Relaxed structures: P6422 TaSi2(10-10) on P212121 Ag2SiO3(010)

3 cells of TaSi2(10-10) on 2 of Ag2SiO3(010), with [1-210] along [100]; the film is strained by +1.3% and −4.5% in the plane and +0.6% along its normal. The learned potential PET-MAD placed the film on the substrate, for up to three pairs of terminations. DFT then relaxed up to 6 Å on each side of the interface, with the rest of the substrate held and the rest of the film rigid, and the same atoms of each slab alone.

The interface (56 Ag, 84 O, 82 Si and 27 Ta atoms), relaxed in r2SCAN+rVV10:
249
Lattice="4.551 0 0 0 19.9054 0 0 0 51.2" pbc="T T F"
O 0.232 5.707 6.772
O 0.232 15.659 6.772
Ag 1.977 6.806 7.097
Ag 1.977 16.759 7.097
Si 4.211 5.603 8.257
Si 4.211 15.556 8.257
O 3.061 4.461 8.469
O 3.061 14.414 8.469
O 3.551 7.104 8.593
Ag 0.621 8.758 8.552
O 3.551 17.057 8.593
Ag 0.621 18.711 8.552
O 0.782 5.334 9.445
O 0.782 15.287 9.445
O 1.323 2.733 9.598
O 1.323 12.685 9.598
Si 1.981 4.207 9.675
Si 1.981 14.16 9.675
Ag 2.672 1.148 9.806
Ag 2.672 11.1 9.806
Ag 2.323 7.495 10.303
O 4.138 9.669 10.313
Ag 2.323 17.448 10.303
O 4.138 19.622 10.313
O 2.632 4.495 11.133
O 2.632 14.448 11.133
Ag 4.448 2.779 11.349
Ag 4.448 12.732 11.349
Ag 4.122 5.961 11.718
Ag 4.122 15.914 11.718
Si 0.222 9.335 11.753
Si 0.222 19.288 11.753
O 0.863 7.844 11.852
O 0.863 17.797 11.852
O 1.373 0.5 12.103
O 1.373 10.453 12.103
O 3.651 9.441 12.949
O 3.651 19.394 12.949
O 3.203 2.099 13.198
O 3.203 12.052 13.198
Si 2.507 0.63 13.286
Ag 1.829 3.807 13.34
Si 2.507 10.583 13.286
Ag 1.829 13.76 13.34
Ag 2.177 7.178 13.606
Ag 2.177 17.131 13.606
O 0.414 5.338 13.81
O 0.414 15.29 13.81
O 1.861 0.361 14.729
O 1.861 10.314 14.729
Ag 0.098 2.202 14.932
Ag 0.098 12.155 14.932
Ag 0.446 8.783 15.198
Ag 0.446 18.736 15.198
Si 4.32 5.606 15.253
O 3.623 7.075 15.341
Si 4.32 15.559 15.253
O 3.623 17.028 15.341
O 3.176 4.465 15.589
O 3.176 14.417 15.589
O 0.9 5.488 16.448
O 0.9 15.441 16.448
O 1.348 2.877 16.697
O 1.348 12.83 16.697
Ag 2.722 1.169 16.839
Si 2.044 4.346 16.785
Ag 2.722 11.122 16.839
Si 2.044 14.299 16.785
Ag 2.374 7.751 17.105
Ag 2.374 17.703 17.105
O 4.137 9.591 17.309
O 4.137 19.544 17.309
O 2.69 4.615 18.227
O 2.69 14.568 18.227
Ag 4.453 2.774 18.431
Ag 4.453 12.727 18.431
Ag 4.105 6.146 18.697
Ag 4.105 16.098 18.697
O 0.928 7.854 18.839
Si 0.231 9.322 18.751
O 0.928 17.806 18.839
Si 0.231 19.275 18.751
O 1.375 0.512 19.088
O 1.375 10.464 19.088
O 3.651 9.441 19.947
O 3.651 19.394 19.947
O 3.203 2.099 20.195
O 3.203 12.052 20.195
Si 2.507 0.63 20.283
Ag 1.829 3.807 20.338
Si 2.507 10.583 20.283
Ag 1.829 13.76 20.338
Ag 2.177 7.178 20.603
Ag 2.177 17.131 20.603
O 0.414 5.338 20.807
O 0.414 15.29 20.807
O 1.861 0.361 21.726
O 1.861 10.314 21.726
Ag 0.098 2.202 21.93
Ag 0.098 12.155 21.93
Ag 0.446 8.783 22.196
Ag 0.446 18.736 22.196
Si 4.32 5.606 22.25
O 3.623 7.075 22.338
Si 4.32 15.559 22.25
O 3.623 17.028 22.338
O 3.176 4.465 22.587
O 3.176 14.417 22.587
O 0.9 5.488 23.445
O 0.9 15.441 23.445
O 1.348 2.877 23.694
O 1.348 12.83 23.694
Ag 2.722 1.169 23.837
Si 2.044 4.346 23.782
Ag 2.722 11.122 23.837
Si 2.044 14.299 23.782
Ag 2.374 7.751 24.102
Ag 2.374 17.703 24.102
O 4.137 9.591 24.306
O 4.137 19.544 24.306
O 2.69 4.615 25.225
O 2.69 14.568 25.225
Ag 4.453 2.774 25.429
Ag 4.453 12.727 25.429
Ag 4.105 6.146 25.694
Si 0.231 9.322 25.749
Ag 4.105 16.098 25.694
Si 0.231 19.275 25.749
O 0.928 7.854 25.837
O 0.928 17.806 25.837
O 1.398 0.543 25.905
O 1.357 10.461 26.124
O 3.617 9.373 26.926
O 3.655 19.466 26.917
Si 2.483 0.695 27.141
O 3.173 2.163 27.116
Ag 1.855 4.193 27.229
O 3.247 11.998 27.212
Si 2.523 10.549 27.296
Ag 1.912 13.691 27.297
O 0.768 15.434 27.584
Ag 2.326 17.385 27.628
Ag 2.305 7.329 27.797
O 1.63 0.323 28.436
O 1.866 10.264 28.736
Ag 4.459 1.899 29.032
Ag 0.282 12.063 29.015
Si 0.114 15.725 29.015
O 0.47 7.46 29.181
O 3.895 17.109 29.219
O 1.456 3.626 29.315
O 3.584 14.45 29.264
O 3.42 5.336 29.523
Si 4.442 6.414 30.218
O 1.296 15.612 30.159
Si 2.23 4.539 30.343
Ag 2.16 0.643 30.423
Si 2.474 14.555 30.447
Ag 2.92 10.633 30.592
Ag 0.772 9.025 30.879
O 1.816 13.112 30.896
O 1.164 5.657 31.041
Ag 3.492 18.167 31.073
O 3.496 7.104 31.369
O 3.001 3.898 31.648
Ag 4.378 1.338 31.746
O 3.292 14.836 31.823
Ag 0.403 11.568 32.05
Ta 2.299 6.798 32.867
Ta 2.344 13.451 32.928
Ta 2.163 0.042 33.084
Si 2.869 10.759 33.135
Si 3.022 4.328 33.289
Si 1.026 8.925 33.407
Si 3.279 17.764 33.496
Si 1.183 2.306 33.59
Si 1.123 15.474 33.709
Si 4.495 6.763 34.185
Si 4.428 0.028 34.267
Si 4.52 13.411 34.271
Ta 0.96 4.487 34.941
Ta 3.316 8.969 34.945
Ta 3.363 2.299 34.995
Ta 1.03 11.132 34.983
Ta 1.059 17.748 34.997
Ta 3.392 15.619 35.075
Si 2.182 6.723 35.68
Si 2.209 13.366 35.717
Si 2.189 0.089 35.775
Si 3.238 4.53 36.341
Si 1.118 2.294 36.38
Si 1.099 8.94 36.377
Si 3.264 11.164 36.355
Si 1.138 15.555 36.431
Si 3.295 17.808 36.42
Ta 4.456 6.726 37.013
Ta 4.471 0.098 37.08
Ta 4.478 13.352 37.066
Si 3.294 2.33 37.689
Si 1.077 4.506 37.672
Si 3.285 8.956 37.672
Si 1.091 11.134 37.691
Si 3.312 15.589 37.71
Si 1.101 17.778 37.71
Si 2.196 0.1 38.407
Si 2.185 6.73 38.36
Si 2.199 13.364 38.391
Ta 1.056 2.328 39.137
Ta 3.329 4.499 39.138
Ta 1.056 8.963 39.137
Ta 3.329 11.134 39.138
Ta 1.056 15.599 39.137
Ta 3.329 17.769 39.138
Si 4.468 0.096 39.894
Si 4.468 6.731 39.894
Si 4.468 13.366 39.894
Si 3.364 2.293 40.533
Si 1.021 4.533 40.536
Si 3.364 8.928 40.533
Si 1.021 11.168 40.536
Si 3.364 15.563 40.533
Si 1.021 17.803 40.536
Ta 2.191 0.096 41.172
Ta 2.191 6.731 41.172
Ta 2.191 13.367 41.172
Si 0.978 2.316 41.818
Si 3.407 4.512 41.817
Si 0.978 8.951 41.818
Si 3.407 11.147 41.817
Si 0.978 15.586 41.818
Si 3.407 17.782 41.817
Si 4.468 0.097 42.605
Si 4.468 6.732 42.605
Si 4.468 13.367 42.605
Ta 3.267 2.332 43.242
Ta 1.119 4.498 43.243
Ta 3.267 8.967 43.242
Ta 1.119 11.133 43.243
Ta 3.267 15.602 43.242
Ta 1.119 17.768 43.243
Si 2.189 0.101 43.945
Si 2.189 6.737 43.945
Si 2.189 13.372 43.945
Si 0.894 2.099 44.465
Si 3.488 4.739 44.455
Si 0.894 8.734 44.465
Si 3.488 11.374 44.455
Si 0.894 15.37 44.465
Si 3.488 18.009 44.455

The strained slab of P6422 TaSi2(10-10) alone (54 Si and 27 Ta atoms), relaxed in r2SCAN+rVV10:
81
Lattice="4.551 0 0 0 19.9054 0 0 0 25.6" pbc="T T F"
Ta 2.198 0.124 7.101
Ta 2.199 6.759 7.101
Ta 2.199 13.395 7.101
Si 1.135 2.325 7.456
Si 3.258 4.555 7.453
Si 1.132 8.959 7.457
Si 3.26 11.192 7.454
Si 1.134 15.595 7.457
Si 3.26 17.827 7.454
Si 4.473 0.123 8.196
Si 4.474 6.758 8.196
Si 4.474 13.394 8.196
Ta 3.35 2.346 8.94
Ta 1.045 4.537 8.941
Ta 3.349 8.98 8.939
Ta 1.046 11.172 8.941
Ta 3.35 15.616 8.939
Ta 1.046 17.807 8.941
Si 2.198 0.124 9.727
Si 2.198 6.758 9.727
Si 2.198 13.394 9.727
Si 1.115 2.325 10.335
Si 3.281 4.557 10.335
Si 1.115 8.96 10.335
Si 3.281 11.192 10.335
Si 1.115 15.595 10.335
Si 3.281 17.828 10.335
Ta 4.474 0.123 11.036
Ta 4.473 6.758 11.036
Ta 4.474 13.393 11.036
Si 3.3 2.354 11.655
Si 1.096 4.528 11.656
Si 3.3 8.989 11.655
Si 1.096 11.163 11.655
Si 3.3 15.625 11.655
Si 1.096 17.798 11.656
Si 2.198 0.123 12.366
Si 2.198 6.758 12.366
Si 2.198 13.393 12.366
Ta 1.061 2.355 13.103
Ta 3.335 4.526 13.104
Ta 1.061 8.991 13.103
Ta 3.335 11.161 13.104
Ta 1.061 15.626 13.103
Ta 3.335 17.796 13.104
Si 4.473 0.123 13.861
Si 4.473 6.758 13.861
Si 4.473 13.393 13.861
Si 3.369 2.32 14.499
Si 1.027 4.56 14.502
Si 3.369 8.955 14.499
Si 1.027 11.195 14.502
Si 3.369 15.59 14.499
Si 1.027 17.83 14.502
Ta 2.196 0.123 15.138
Ta 2.196 6.759 15.138
Ta 2.196 13.394 15.138
Si 0.983 2.343 15.785
Si 3.412 4.539 15.783
Si 0.983 8.978 15.785
Si 3.412 11.174 15.783
Si 0.983 15.613 15.785
Si 3.412 17.809 15.783
Si 4.474 0.124 16.571
Si 4.474 6.759 16.571
Si 4.474 13.394 16.571
Ta 3.273 2.359 17.208
Ta 1.125 4.525 17.209
Ta 3.273 8.994 17.208
Ta 1.125 11.16 17.209
Ta 3.273 15.629 17.208
Ta 1.125 17.796 17.209
Si 2.195 0.129 17.912
Si 2.195 6.764 17.912
Si 2.195 13.399 17.912
Si 0.9 2.126 18.432
Si 3.494 4.766 18.421
Si 0.9 8.761 18.432
Si 3.494 11.401 18.421
Si 0.9 15.397 18.432
Si 3.494 18.036 18.421

The interface (56 Ag, 84 O, 82 Si and 27 Ta atoms), relaxed in r2SCAN+rVV10:
249
Lattice="4.551 0 0 0 19.9054 0 0 0 51.2" pbc="T T F"
O 0.232 5.707 6.565
O 0.232 15.659 6.565
Ag 1.977 6.806 6.889
Ag 1.977 16.759 6.889
Si 4.211 5.603 8.049
Si 4.211 15.556 8.049
O 3.061 4.461 8.261
Ag 0.621 8.758 8.344
O 3.061 14.414 8.261
Ag 0.621 18.711 8.344
O 3.551 7.104 8.385
O 3.551 17.057 8.385
O 0.782 5.334 9.238
O 0.782 15.287 9.238
O 1.323 2.733 9.39
O 1.323 12.685 9.39
Si 1.981 4.207 9.468
Si 1.981 14.16 9.468
Ag 2.672 1.148 9.598
Ag 2.672 11.1 9.598
Ag 2.323 7.495 10.095
O 4.138 9.669 10.105
Ag 2.323 17.448 10.095
O 4.138 19.622 10.105
O 2.632 4.495 10.925
O 2.632 14.448 10.925
Ag 4.448 2.779 11.141
Ag 4.448 12.732 11.141
Ag 4.122 5.961 11.511
Si 0.222 9.335 11.546
Ag 4.122 15.914 11.511
Si 0.222 19.288 11.546
O 0.863 7.844 11.644
O 0.863 17.797 11.644
O 1.373 0.5 11.896
O 1.373 10.453 11.896
O 3.651 9.441 12.742
O 3.651 19.394 12.742
O 3.203 2.099 12.99
O 3.203 12.052 12.99
Si 2.507 0.63 13.078
Ag 1.829 3.807 13.133
Si 2.507 10.583 13.078
Ag 1.829 13.76 13.133
Ag 2.177 7.178 13.398
Ag 2.177 17.131 13.398
O 0.414 5.338 13.602
O 0.414 15.29 13.602
O 1.861 0.361 14.521
O 1.861 10.314 14.521
Ag 0.098 2.202 14.725
Ag 0.098 12.155 14.725
Si 4.32 5.606 15.045
Ag 0.446 8.783 14.991
Si 4.32 15.559 15.045
Ag 0.446 18.736 14.991
O 3.623 7.075 15.133
O 3.623 17.028 15.133
O 3.176 4.465 15.382
O 3.176 14.417 15.382
O 0.9 5.488 16.241
O 0.9 15.441 16.241
O 1.348 2.877 16.489
O 1.348 12.83 16.489
Ag 2.722 1.169 16.631
Si 2.044 4.346 16.577
Ag 2.722 11.122 16.631
Si 2.044 14.299 16.577
Ag 2.374 7.751 16.897
Ag 2.374 17.703 16.897
O 4.137 9.591 17.101
O 4.137 19.544 17.101
O 2.69 4.615 18.02
O 2.69 14.568 18.02
Ag 4.453 2.774 18.224
Ag 4.453 12.727 18.224
Ag 4.105 6.146 18.489
Si 0.231 9.322 18.544
Ag 4.105 16.098 18.489
Si 0.231 19.275 18.544
O 0.928 7.854 18.632
O 0.928 17.806 18.632
O 1.375 0.512 18.88
O 1.375 10.464 18.88
O 3.651 9.441 19.739
O 3.651 19.394 19.739
O 3.203 2.099 19.988
O 3.203 12.052 19.988
Si 2.507 0.63 20.076
Ag 1.829 3.807 20.13
Si 2.507 10.583 20.076
Ag 1.829 13.76 20.13
Ag 2.177 7.178 20.396
Ag 2.177 17.131 20.396
O 0.414 5.338 20.6
O 0.414 15.29 20.6
O 1.861 0.361 21.519
O 1.861 10.314 21.519
Ag 0.098 2.202 21.723
Ag 0.098 12.155 21.723
Si 4.32 5.606 22.043
Ag 0.446 8.783 21.988
Si 4.32 15.559 22.043
Ag 0.446 18.736 21.988
O 3.623 7.075 22.131
O 3.623 17.028 22.131
O 3.176 4.465 22.379
O 3.176 14.417 22.379
O 0.9 5.488 23.238
O 0.9 15.441 23.238
O 1.348 2.877 23.487
O 1.348 12.83 23.487
Ag 2.722 1.169 23.629
Si 2.044 4.346 23.575
Ag 2.722 11.122 23.629
Si 2.044 14.299 23.575
Ag 2.374 7.751 23.895
Ag 2.374 17.703 23.895
O 4.137 9.591 24.099
O 4.137 19.544 24.099
O 2.69 4.615 25.017
O 2.69 14.568 25.017
Ag 4.453 2.774 25.221
Ag 4.453 12.727 25.221
Ag 4.105 6.146 25.487
Si 0.231 9.322 25.541
Ag 4.105 16.098 25.487
Si 0.231 19.275 25.541
O 0.928 7.854 25.629
O 0.928 17.806 25.629
O 1.355 0.518 25.921
O 1.338 10.471 25.953
O 3.636 9.437 26.716
O 3.639 19.379 26.723
O 3.133 12.077 26.938
O 3.175 2.074 27.03
Si 2.502 0.597 27.102
Ag 1.825 3.849 27.088
Si 2.52 10.582 27.087
Ag 1.73 13.899 27.066
Ag 2.311 7.251 27.428
Ag 2.077 17.159 27.445
O 0.624 5.574 27.578
O 0.239 15.398 27.643
O 1.885 0.252 28.545
O 2.028 10.295 28.595
Ag 4.471 12.297 28.584
Ag 0.048 2.329 28.679
Si 4.483 5.819 29.013
O 3.297 4.664 29.137
Ag 0.603 8.835 29.078
Si 4.087 15.701 29.059
Ag 0.296 18.776 29.059
O 3.782 7.262 29.178
O 3.45 17.178 29.183
O 2.897 14.571 29.292
O 1.507 2.972 30.164
O 1.032 5.583 30.224
O 1.192 12.762 30.17
Si 2.174 4.429 30.301
O 0.593 15.43 30.276
Si 1.713 14.262 30.364
Ag 3.213 10.311 30.484
Ag 2.182 0.505 30.701
O 3.058 4.556 31.667
Ag 1.008 11.253 31.787
O 2.292 14.37 31.877
Ag 0.254 2.353 31.957
Si 3.504 10.403 32.964
Si 1.886 0.846 33.059
Si 3.411 4.089 33.208
Si 1.605 7.817 33.317
Si 1.707 14.403 33.395
Si 3.71 17.118 33.368
Si 0.345 5.865 33.942
Si 0.257 12.496 33.9
Si 0.385 19.112 33.912
Ta 3.837 1.501 34.614
Ta 1.396 3.58 34.646
Ta 3.798 8.161 34.569
Ta 1.413 10.237 34.592
Ta 1.501 16.837 34.635
Ta 3.858 14.778 34.708
Si 2.584 12.519 35.19
Si 2.613 5.859 35.262
Si 2.652 19.145 35.274
Si 1.579 1.425 36.008
Si 3.66 3.659 36.034
Si 1.545 8.061 35.998
Si 3.663 10.313 35.992
Si 3.731 16.966 36.048
Si 1.587 14.721 36.1
Ta 0.335 12.506 36.646
Ta 0.34 5.862 36.681
Ta 0.371 19.154 36.684
Si 3.74 1.462 37.322
Si 1.513 3.641 37.311
Si 3.72 8.09 37.303
Si 1.511 10.292 37.305
Si 3.749 14.725 37.344
Si 1.542 16.939 37.336
Si 2.618 5.876 37.995
Si 2.621 12.501 37.982
Si 2.642 19.149 38.004
Ta 1.491 1.47 38.765
Ta 3.765 3.641 38.767
Ta 1.491 8.105 38.765
Ta 3.765 10.276 38.767
Ta 1.491 14.74 38.765
Ta 3.765 16.911 38.767
Si 0.353 5.873 39.523
Si 0.353 12.508 39.523
Si 0.353 19.143 39.523
Si 3.811 1.448 40.175
Si 1.446 3.66 40.18
Si 3.811 8.083 40.175
Si 1.446 10.295 40.18
Si 3.811 14.719 40.175
Si 1.446 16.93 40.18
Ta 2.626 5.874 40.803
Ta 2.626 12.509 40.803
Ta 2.626 19.145 40.803
Si 1.452 1.446 41.484
Si 3.804 3.666 41.487
Si 1.452 8.081 41.484
Si 3.804 10.301 41.487
Si 1.452 14.716 41.484
Si 3.804 16.936 41.487
Si 0.355 5.87 42.094
Si 0.355 12.505 42.094
Si 0.355 19.14 42.094
Ta 3.765 1.472 42.883
Ta 1.492 3.634 42.884
Ta 3.765 8.107 42.883
Ta 1.492 10.269 42.884
Ta 3.765 14.742 42.883
Ta 1.492 16.904 42.884
Si 2.622 5.873 43.606
Si 2.622 12.509 43.606
Si 2.622 19.144 43.606
Si 1.411 1.488 44.385
Si 3.837 3.641 44.369
Si 1.411 8.123 44.385
Si 3.837 10.276 44.369
Si 1.411 14.758 44.385
Si 3.837 16.911 44.369
Ta 0.346 5.883 44.705
Ta 0.346 12.518 44.705
Ta 0.346 19.153 44.705

The strained slab of P6422 TaSi2(10-10) alone (54 Si and 27 Ta atoms), relaxed in r2SCAN+rVV10:
81
Lattice="4.551 0 0 0 19.9054 0 0 0 25.6" pbc="T T F"
Si 1.608 1.204 7.087
Si 3.645 3.912 7.086
Si 1.608 7.84 7.087
Si 3.645 10.547 7.086
Si 1.608 14.475 7.087
Si 3.645 17.182 7.086
Si 0.351 5.875 7.666
Si 0.351 12.511 7.666
Si 0.351 19.146 7.666
Ta 3.811 1.484 8.335
Ta 1.443 3.632 8.335
Ta 3.811 8.12 8.335
Ta 1.443 10.268 8.335
Ta 3.811 14.755 8.335
Ta 1.443 16.903 8.335
Si 2.627 5.876 9.024
Si 2.626 12.511 9.024
Si 2.626 19.146 9.024
Si 1.548 1.433 9.733
Si 3.706 3.684 9.733
Si 1.548 8.068 9.733
Si 3.705 10.319 9.733
Si 1.548 14.703 9.733
Si 3.705 16.955 9.733
Ta 0.351 5.877 10.449
Ta 0.351 12.512 10.449
Ta 0.351 19.147 10.449
Si 3.726 1.458 11.046
Si 1.529 3.661 11.047
Si 3.726 8.093 11.046
Si 1.529 10.296 11.047
Si 3.726 14.728 11.046
Si 1.529 16.931 11.047
Si 2.627 5.876 11.742
Si 2.627 12.511 11.741
Si 2.627 19.147 11.741
Ta 1.49 1.474 12.495
Ta 3.764 3.645 12.497
Ta 1.49 8.109 12.495
Ta 3.764 10.28 12.497
Ta 1.49 14.744 12.495
Ta 3.764 16.915 12.497
Si 0.352 5.876 13.253
Si 0.352 12.511 13.253
Si 0.352 19.147 13.253
Si 3.81 1.452 13.905
Si 1.445 3.663 13.911
Si 3.81 8.087 13.905
Si 1.445 10.299 13.911
Si 3.81 14.722 13.905
Si 1.445 16.934 13.911
Ta 2.626 5.878 14.533
Ta 2.626 12.513 14.533
Ta 2.626 19.148 14.533
Si 1.451 1.45 15.214
Si 3.804 3.67 15.217
Si 1.451 8.085 15.214
Si 3.804 10.305 15.217
Si 1.451 14.72 15.214
Si 3.804 16.94 15.217
Si 0.354 5.873 15.824
Si 0.354 12.509 15.824
Si 0.354 19.144 15.824
Ta 3.765 1.476 16.613
Ta 1.492 3.637 16.614
Ta 3.765 8.111 16.613
Ta 1.492 10.273 16.614
Ta 3.765 14.746 16.613
Ta 1.492 16.908 16.614
Si 2.622 5.877 17.337
Si 2.622 12.512 17.337
Si 2.622 19.147 17.337
Si 1.411 1.491 18.115
Si 3.836 3.645 18.099
Si 1.411 8.127 18.115
Si 3.836 10.28 18.099
Si 1.411 14.762 18.115
Si 3.836 16.915 18.099
Ta 0.345 5.887 18.435
Ta 0.345 12.522 18.435
Ta 0.345 19.157 18.435
